Relaxed surfaces of BaBi2TeSi3O12 (P213)

Miller indices refer to the conventional cell with roughly a = 10.3 Å. A slab's termination, or an adsorbate's site, needn't be the most stable one. Unless it was free, the lattice is the bulk crystal's, which may come from another functional.

A (100) slab (4 Ba, 8 Bi, 48 O, 12 Si and 4 Te atoms), relaxed in r2SCAN with the first 30 atoms held:
76
Lattice="10.3246 0 0 0 10.3246 0 0 0 25.7583" pbc="T T F"
Ba 0.58 0.58 10.878
O 8.706 2.299 10.96
Te 9.304 4.142 11.319
O 3.146 0.559 11.423
O 3.242 4.734 11.386
O 7.192 0.324 11.63
Si 0.041 7.56 11.564
O 7.461 4.5 11.917
Bi 3.484 6.841 11.976
Bi 6.943 8.544 12.079
O 5.591 6.251 12.218
O 9.766 6.288 12.314
O 4.838 8.992 12.328
O 0.662 8.706 12.597
Si 3.897 10.284 12.696
Si 6.428 5.121 13.062
O 9.662 3.544 13.162
O 0.559 1.125 13.444
O 5.486 3.83 13.431
O 4.734 1.088 13.54
Bi 3.382 3.382 13.68
Bi 6.841 1.678 13.782
O 2.864 9.662 13.842
O 3.133 5.486 14.128
Si 10.284 2.398 14.194
O 7.179 5.721 14.335
Te 1.021 9.304 14.44
O 7.082 9.896 14.372
O 1.619 7.461 14.798
Ba 9.745 5.742 14.88
Bi 2.189 9.137 7.474
O 5.79 6.882 8.026
O 2.059 7.123 7.955
O 0.401 9.36 8.486
O 2.394 0.711 8.727
Bi 8.761 8.562 8.678
O 4.209 9.172 8.669
O 9.841 6.478 8.804
Si 1.093 6.434 9.04
Si 5.175 7.867 9.102
O 1.699 4.914 9.207
O 8.403 0.368 9.262
Ba 5.603 4.725 9.496
Te 4.011 0.975 9.59
O 3.403 2.877 9.719
O 6.321 2.144 9.783
O 4.197 6.931 10.028
O 6.439 8.446 10.011
Si 7.553 1.251 10.297
Si 2.279 3.934 10.352
O 1.297 7.169 10.572
O 9.218 8.435 10.805
O 1.025 3.225 11.086
O 9.3 8.387 14.673
O 1.106 3.273 14.954
O 9.027 2.007 15.186
Si 8.045 9.096 15.406
Si 2.772 6.414 15.461
O 6.127 1.769 15.73
O 3.885 3.284 15.747
O 4.004 7.306 15.975
O 6.922 8.039 16.039
Te 6.314 6.138 16.168
Ba 4.721 9.887 16.263
O 1.922 5.53 16.496
O 8.625 10.077 16.552
Si 9.232 1.272 16.718
Si 5.15 2.705 16.656
O 0.484 1.316 16.955
O 7.931 5.873 17.031
Bi 1.563 3.4 17.08
O 6.116 4.009 17.089
O 9.924 4.197 17.272
O 4.534 1.72 17.732
O 8.266 1.961 17.803
Bi 8.136 3.975 18.285
